Relaxed structures from a DFT study of an N vacancy near the interface of Al2O3 on Al0.25Ga0.75N(0001)

They can include metastable forms and reference structures, such as a clean host or a free molecule. Learned potentials proposed many of the starting structures, and made any amorphous part.

A periodic cell (Al142Ga112H8N149O158, charge -3), relaxed in HSE06:
569
Lattice="11.037 11.47 0 -11.92 11.47 0 -0.3357 -0.4538 23.5157" pbc="T T T"
N -8.432 12.356 0.002
N 3.047 12.358 0.023
N 5.132 14.648 0.046
N -6.344 14.653 0.033
N 2.525 3.998 0.114
N -0.532 4.797 0.108
N -3.639 5.495 0.068
N 0.796 10.092 0.065
N -3.195 13.872 0.149
N 2.085 15.471 0.119
N -0.968 16.268 0.111
N -4.076 16.97 0.07
N 0.355 21.564 0.052
N 0.353 1.683 0.191
N 4.713 6.295 0.194
N -4.558 8.592 0.171
N 6.919 8.597 0.194
N -7.533 9.331 0.233
N -0.084 13.154 0.201
N 8.279 13.867 0.156
N 4.266 17.761 0.198
N 1.736 7.081 0.28
N -1.44 7.844 0.322
N 3.945 9.334 0.262
N -2.367 10.922 0.315
N 9.108 10.921 0.329
N -5.384 11.636 0.299
N 6.09 11.633 0.327
N 1.291 18.553 0.271
N -1.881 19.316 0.325
Ga -8.914 10.625 0.745
Al -6.748 12.93 0.714
Al 4.73 12.927 0.738
Ga -9.739 13.648 0.718
Ga 1.74 13.652 0.731
Ga -4.573 15.192 0.685
Ga 6.906 15.188 0.694
Ga -1.002 3.008 0.751
Ga 1.22 5.252 0.803
Ga -1.907 5.999 0.808
Ga -4.943 6.766 0.775
Al 3.488 7.571 0.85
Al -5.815 9.837 0.841
Ga 2.562 10.624 0.767
Ga -0.527 11.34 0.805
Ga -1.443 14.479 0.75
Ga -7.604 15.938 0.757
Ga 3.876 15.937 0.769
Ga 0.779 16.729 0.807
Ga -2.348 17.472 0.812
Ga -5.385 18.234 0.785
Al 3.043 19.047 0.836
Ga -0.087 19.825 0.848
Ga -0.968 22.812 0.803
Ga 0.355 8.348 0.853
Ga -2.814 9.093 0.891
Ga 8.666 9.093 0.907
Al 5.663 9.835 0.874
Al -3.637 12.191 0.871
Al 7.839 12.188 0.889
N -6.745 12.859 2.647
N -0.964 2.964 2.7
N 4.314 4.487 2.71
N -4.956 6.791 2.725
N 6.521 6.792 2.738
N 3.4 7.552 2.736
N -5.813 9.883 2.718
N -8.929 10.662 2.696
N 2.553 10.662 2.726
N -0.524 11.365 2.744
N 10.943 11.367 2.738
N -3.67 12.15 2.742
N 4.73 12.857 2.679
N -9.768 13.634 2.682
N 1.716 13.635 2.703
N -1.399 14.438 2.7
N -4.52 15.195 2.674
N 6.955 15.189 2.687
N 3.875 15.955 2.725
N 2.956 19.023 2.716
N 1.24 5.295 2.752
N -1.866 6.006 2.758
N 0.397 8.298 2.791
N -2.75 9.083 2.802
N 8.724 9.084 2.819
N 5.66 9.883 2.756
N 7.797 12.146 2.764
N 0.8 16.77 2.756
N -2.308 17.48 2.763
N -0.049 19.77 2.782
Ga 2.553 3.965 3.347
Ga -7.607 9.362 3.325
Al -5.413 11.645 3.316
Al -8.476 12.395 3.321
Al 3.003 12.393 3.346
Ga -3.185 13.945 3.346
Ga -6.282 14.66 3.309
Ga 5.197 14.658 3.327
Ga 0.369 1.69 3.357
Ga -0.525 4.738 3.385
Ga -3.646 5.497 3.357
Ga 4.752 6.268 3.364
Al 1.685 7.031 3.382
Ga -1.408 7.797 3.382
Ga -4.524 8.573 3.396
Ga 6.954 8.568 3.418
Ga 3.869 9.354 3.359
Ga 0.811 10.105 3.402
Ga -2.312 10.882 3.383
Ga 9.166 10.883 3.403
Al 6.062 11.644 3.351
Ga -0.075 13.163 3.354
Ga 8.296 13.938 3.359
Ga 2.109 15.444 3.35
Ga -0.969 16.215 3.385
Ga -4.089 16.965 3.365
Ga 4.311 17.752 3.35
Al 1.243 18.515 3.375
Ga -1.848 19.272 3.392
Ga 0.366 21.583 3.386
N -5.374 11.626 5.197
N 6.084 11.631 5.25
N -8.505 12.354 5.213
N -6.266 14.676 5.248
N 0.318 1.707 5.298
N -2.692 2.461 5.311
N 2.555 3.957 5.285
N -0.541 4.691 5.336
N -3.659 5.529 5.305
N -6.677 6.304 5.301
N 4.8 6.291 5.315
N 1.674 7.013 5.277
N -1.43 7.821 5.327
N -4.474 8.543 5.335
N -7.623 9.372 5.255
N 3.848 9.366 5.306
N -10.656 10.118 5.312
N 0.84 10.108 5.343
N -2.284 10.82 5.325
N 9.175 10.825 5.347
N 2.971 12.352 5.261
N -0.117 13.182 5.307
N -3.125 13.944 5.294
N 5.207 14.671 5.281
N 2.109 15.439 5.298
N -0.983 16.172 5.338
N -4.102 17 5.313
N 1.231 18.502 5.268
N -1.878 19.298 5.336
N 6.992 8.544 5.364
Ga -4.055 3.72 5.923
Ga 4.325 4.469 5.913
Ga -1.862 6.007 5.925
Al -4.939 6.794 5.906
Al 6.532 6.783 5.924
Ga -8.039 7.587 5.918
Ga 3.437 7.554 5.932
Ga 0.362 8.304 5.945
Al -2.732 9.07 5.922
Al 8.741 9.072 5.945
Ga 5.638 9.848 5.934
Ga -5.838 9.857 5.895
Al -8.917 10.62 5.894
Al 2.564 10.611 5.936
Ga -3.619 12.139 5.898
Ga 7.853 12.136 5.939
Ga -6.73 12.877 5.875
Ga 4.744 12.885 5.912
Ga 1.665 13.653 5.949
Al -1.407 14.421 5.94
Ga -4.511 15.182 5.927
Ga 3.887 15.971 5.896
Ga -2.312 17.488 5.934
Ga -0.082 19.802 5.95
Ga -0.075 -0.09 5.972
Al -0.962 2.94 5.952
Ga 1.242 5.219 5.97
Ga -0.516 11.374 5.958
Ga -9.805 13.633 5.971
Ga 0.79 16.725 5.955
N -8.908 10.535 7.735
N -0.986 2.893 7.847
N 4.281 4.444 7.847
N -4.931 6.785 7.786
N 6.537 6.776 7.806
N -2.704 9.079 7.811
N 8.756 9.08 7.835
N -5.87 9.848 7.82
N 2.592 10.581 7.837
N -3.568 12.165 7.829
N -6.692 12.876 7.77
N -1.391 14.371 7.844
N 3.84 15.954 7.832
N -0.052 -0.067 7.913
N 2.059 2.198 7.898
N -4.038 3.685 7.869
N 1.27 5.192 7.937
N -1.848 5.993 7.861
N -8.027 7.609 7.86
N 3.446 7.587 7.877
N 0.369 8.291 7.891
N 5.593 9.847 7.88
N -0.461 11.404 7.909
N 7.846 12.157 7.892
N 4.732 12.896 7.862
N 1.639 13.686 7.923
N -4.473 15.146 7.872
N 0.825 16.694 7.925
N -2.296 17.471 7.871
N -0.086 19.782 7.89
Ga 4.761 6.239 8.438
Ga -6.71 6.298 8.418
Ga -4.508 8.607 8.428
Al -3.147 13.902 8.438
Ga 5.193 14.693 8.445
Al -2.721 2.434 8.469
Al 2.583 3.888 8.533
Ga -0.555 4.691 8.512
Ga -3.626 5.509 8.469
Ga 1.695 7.009 8.529
Ga -1.407 7.774 8.504
Ga 6.972 8.58 8.459
Al 3.868 9.332 8.497
Al -7.615 9.399 8.466
Ga 0.832 10.069 8.541
Ga -2.257 10.869 8.478
Ga 9.217 10.871 8.514
Ga -5.367 11.645 8.463
Ga 6.07 11.634 8.52
Ga 2.97 12.37 8.518
Al -0.092 13.148 8.534
Ga -6.298 14.612 8.478
Al 2.141 15.437 8.479
Ga -0.998 16.184 8.505
Ga -4.076 16.959 8.481
Ga 1.256 18.535 8.51
Ga -1.843 19.257 8.519
Al 0.352 1.677 8.565
Ga -10.612 10.113 8.551
Ga -8.455 12.304 8.676
N -2.744 2.464 10.35
N 4.772 6.203 10.347
N -6.708 6.28 10.335
N -7.603 9.45 10.348
N -3.091 13.932 10.313
N 2.651 3.894 10.434
N -3.66 5.52 10.417
N 6.947 8.642 10.39
N -4.512 8.652 10.355
N 3.862 9.35 10.398
N -2.176 10.842 10.415
N -5.229 11.584 10.357
N -6.327 14.589 10.412
N 5.149 14.73 10.382
N 2.213 15.449 10.39
N -4.104 16.951 10.428
N 0.18 1.692 10.469
N -0.606 4.689 10.475
N 1.699 6.984 10.493
N -1.4 7.74 10.451
N 0.888 10.018 10.507
N -10.571 10.091 10.507
N 9.214 10.858 10.453
N 6.016 11.635 10.486
N 2.939 12.34 10.489
N -0.11 13.144 10.485
N -1.021 16.168 10.474
N 1.27 18.51 10.483
N -1.832 19.223 10.465
Ga -4.087 3.71 10.921
Ga 1.262 5.121 10.913
Al -5.856 9.93 10.938
Ga -4.534 15.094 10.886
Ga 0.806 16.691 10.889
Al -1.052 2.934 11.047
Ga 6.495 6.793 10.985
Ga -4.966 6.857 10.951
Ga 3.503 7.502 11.031
Ga -7.968 7.666 10.956
Ga -2.718 9.093 10.972
Ga 8.761 9.088 11.005
Al 5.605 9.848 11.001
Ga -3.547 12.127 11.013
Ga 4.694 12.966 11.036
Al -1.435 14.401 11.024
Al -7.532 15.91 11.012
Al 3.938 16.04 10.982
Ga 0.358 8.225 11.136
Al 2.582 10.569 11.127
Ga 7.856 12.136 11.056
Ga -6.893 12.653 11.09
Ga 1.661 13.695 11.056
Ga -0.052 19.786 11.141
Ga -1.925 5.991 11.166
Al -8.844 10.96 11.159
Ga -11.937 11.319 11.165
Ga -0.456 11.27 11.164
Ga -9.84 13.42 11.226
Ga -2.379 17.47 11.167
H -3.372 12.227 12.55
H 7.859 12.184 12.598
O 1.075 5.098 12.742
O -4.858 7.293 12.73
O 6.598 7.304 12.745
O -6.024 9.839 12.694
O 5.325 9.807 12.74
O -4.515 14.805 12.745
O -7.055 16.275 12.729
O 0.717 16.473 12.725
O 3.835 7.326 12.844
O -7.585 7.478 12.759
O -2.404 8.974 12.81
O 6.872 14.86 12.765
O 4.27 16.227 12.755
O -2.859 20.429 12.836
O -1.137 3.047 12.88
O 2.618 10.797 12.932
O 4.303 13.495 12.854
O -1.47 14.453 12.864
O -2.453 6.121 13.013
O -8.913 10.723 13.032
O -0.217 10.76 12.989
O 1.449 13.9 12.987
O -2.909 17.584 13.009
O -0.707 22.226 12.996
O 1.758 2.621 13.139
O 0.222 7.945 13.063
O -7.279 13.694 13.075
O -0.208 19.368 13.056
Al -3.308 7.654 13.539
Al -6.152 14.914 13.553
Al 5.238 14.868 13.628
Al -3.769 19.116 13.565
Al 0.429 3.673 13.713
Al 5.262 8.161 13.706
Al -6.132 8.279 13.663
Al -7.232 10.741 13.673
Al -3.099 14.318 13.717
Al 0.101 15.036 13.663
Al -2.745 2.869 13.76
Al 0.812 6.451 13.815
Al 4.195 10.654 13.827
Al 3.54 17.524 13.784
Al 0.38 17.861 13.777
Al -0.906 9.247 13.91
Al -1.331 20.719 13.921
Al 3.953 5.826 13.954
Al 2.893 13.628 13.983
Al -8.697 13.885 14.081
Al -10.319 11.217 14.179
Al 1.137 11.194 14.208
O -3.272 12.789 14.644
O 8.225 12.761 14.634
O -0.812 16.843 14.61
O 1.958 17.653 14.644
O -0.384 5.424 14.66
O 2.325 6.25 14.742
O -4.497 8.544 14.744
Al -2.172 5.722 14.804
O 6.946 8.535 14.77
O -7.179 9.326 14.807
O 5.069 11.841 14.812
O -6.406 11.853 14.787
Al -2.598 17.176 14.791
O 3.917 4.005 14.895
O -6.385 6.768 14.915
O 4.216 9.252 14.882
O 3.704 14.994 14.855
O 5.088 6.732 14.969
O -1.913 7.611 15.011
O 2.608 12.206 15.038
O -2.924 15.423 15.041
O -2.352 19.061 15.007
O 0.403 0.817 15.071
O -2.469 3.969 15.074
O -2.009 10.214 15.097
O 9.458 10.197 15.121
O -0.043 12.299 15.061
O -8.907 12.391 15.088
O 6.234 14.38 15.094
O -5.357 14.455 15.119
O 0.288 21.175 15.138
O 0.753 9.704 15.157
Al -1.794 11.936 15.269
Al 9.708 11.922 15.262
Al 6.577 12.547 15.424
Al -4.939 12.59 15.401
O 0.405 14.837 15.405
O 0.739 3.406 15.461
O -3.977 5.849 15.554
O -4.389 17.332 15.552
Al -3.477 9.544 15.821
Al 7.991 9.53 15.83
Al -4.982 7.246 15.993
Al 6.493 7.229 16.025
Al -3.989 4.138 16.197
Al -4.452 15.63 16.184
Al -7.468 12.273 16.284
Al -0.556 16.228 16.331
Al -0.172 4.756 16.383
O -4.213 11.017 16.38
O 7.248 11.001 16.398
Al 4.037 12.221 16.35
Al 1.919 17.841 16.408
Al 0.526 1.939 16.543
Al 2.267 6.377 16.499
Al -7.449 9.065 16.479
Al 4 9.012 16.572
Al 0.09 13.412 16.554
Al 3.9 15.334 16.59
Al -7.593 15.484 16.616
O -8.964 8.128 16.703
O -1.191 1.282 16.796
O 2.462 8.125 16.8
Al 0.966 9.169 16.802
O -1.627 12.758 16.795
O -2.165 17.163 16.838
Al 0.543 20.608 16.76
O -1.782 5.705 16.862
Al -1.856 7.491 16.921
O 0.316 17.608 16.892
Al -2.288 18.947 16.896
O 0.677 6.124 17.025
O -3.508 8.199 16.994
O -5.801 12.804 17.007
O 5.684 12.79 17.025
O -3.942 19.656 17.004
O -8.075 13.853 17.113
O 5.29 7.95 17.248
O -6.188 7.972 17.201
O 3.367 13.744 17.155
O 5.475 15.881 17.246
O -0.691 8.8 17.317
O -7.563 10.685 17.254
O 3.926 10.657 17.299
O -6 15.979 17.279
O 2.827 16.601 17.288
O -1.11 20.236 17.305
O 3.242 5.214 17.401
O -0.666 14.89 17.549
O -0.261 3.414 17.603
O -3.014 3.699 17.692
O -3.453 15.187 17.667
Al -4.781 11.758 17.888
Al 6.708 11.751 17.916
Al -2.341 13.865 17.949
Al -1.881 2.386 17.968
O -10.415 12.831 17.995
O 1.034 12.818 18.018
O -9.921 9.822 18.362
O 1.551 9.845 18.394
Al -2.419 5.246 18.578
O -3.466 12.576 18.636
Al -2.844 16.724 18.56
O 8.024 12.566 18.654
Al -8.661 13.738 18.776
Al 2.825 13.723 18.831
O -1.763 7.143 18.892
Al -6.432 7.602 18.918
O -2.202 18.592 18.875
Al 5.051 7.595 18.967
Al -1.222 9.212 18.998
Al -1.648 20.681 18.967
O -5.603 10.707 19.052
O 5.886 10.707 19.085
Al -10.409 11.408 19.089
Al 1.052 11.413 19.125
Al -6.036 16.042 19.096
Al 5.433 16.026 19.06
O 2.091 3.604 19.242
O -2.816 10.031 19.226
O 8.677 10.021 19.232
Al -7.426 10.585 19.157
Al 4.063 10.581 19.21
O -0.657 10.934 19.207
O 1.655 15.077 19.215
Al 2.47 16.708 19.234
O -1.085 22.401 19.172
Al 2.909 5.243 19.284
O -7.754 8.743 19.26
O 3.728 8.747 19.282
Al -0.178 14.829 19.326
O 4.195 17.406 19.302
Al 0.257 3.358 19.354
O 4.645 5.944 19.392
O 1.681 6.587 19.422
O -8.531 12.022 19.443
O 1.234 18.05 19.363
O -0.949 2.056 19.51
O -0.863 4.848 19.538
Al 1.932 8.389 19.539
O 2.943 12.012 19.479
O -1.403 13.547 19.48
O -7.141 14.683 19.549
O 4.338 14.673 19.548
O -1.28 16.316 19.505
Al 1.489 19.855 19.52
O -3.969 5.129 19.589
Al -2.109 11.869 19.555
Al 9.386 11.856 19.565
O -4.384 16.599 19.597
Al -0.187 6.583 19.689
Al -4.4 9.617 19.709
Al 7.095 9.613 19.728
Al -0.633 18.052 19.69
O -5.009 8.023 19.796
O 6.483 8.023 19.821
O 0.112 8.448 19.966
O -0.334 19.911 19.957
O -10.345 11.136 21.006
O 1.125 11.148 21.035
O 0.53 3.522 21.229
O 3.03 5.041 21.199
O -7.511 10.542 21.167
O 3.973 10.547 21.196
O -5.213 13.479 21.224
O 6.262 13.48 21.231
O 0.096 14.989 21.215
O 2.588 16.518 21.172
O -9.442 8.6 21.338
O -2.653 12.002 21.285
O 8.829 11.994 21.294
O 2.04 8.618 21.357
O -8.52 13.672 21.435
O 2.953 13.68 21.434
Al -6.706 14.327 21.422
Al 4.775 14.331 21.433
O -6.126 16.153 21.428
O 5.335 16.155 21.429
O -2.561 3.77 21.483
Al -3.904 5.046 21.526
O -0.664 6.302 21.464
O -4.27 9.681 21.483
O 7.215 9.685 21.501
Al -8.744 11.852 21.536
O -2.991 15.24 21.483
Al -4.331 16.522 21.527
O -1.112 17.762 21.457
O -3.473 6.846 21.602
O -6.669 7.562 21.593
O 4.814 7.579 21.614
O -1.476 9.2 21.619
Al 0.462 9.53 21.633
Al 2.731 11.854 21.558
O -3.912 18.323 21.615
O -1.911 20.67 21.626
Al 0.023 20.998 21.621
Al 2.229 3.549 21.747
Al -0.9 4.476 21.701
Al -4.868 7.994 21.742
Al -1.333 15.938 21.707
Al 4.466 5.823 21.834
Al 6.614 8.001 21.767
Al -3.599 13.515 21.773
Al 7.88 13.51 21.777
Al 1.787 15.033 21.751
Al 4.012 17.29 21.848
Al -7.817 8.935 21.881
Al 3.662 8.939 21.912
Al -1.861 7.461 22.012
Al -2.754 10.396 22.011
Al 8.732 10.394 22.028
Al -2.299 18.934 22.016
H 0.009 1.21 22.688
H -0.421 12.678 22.698
H 1.37 6.649 22.777
H -5.689 11.165 22.791
H 5.783 11.157 22.819
H 0.92 18.119 22.768
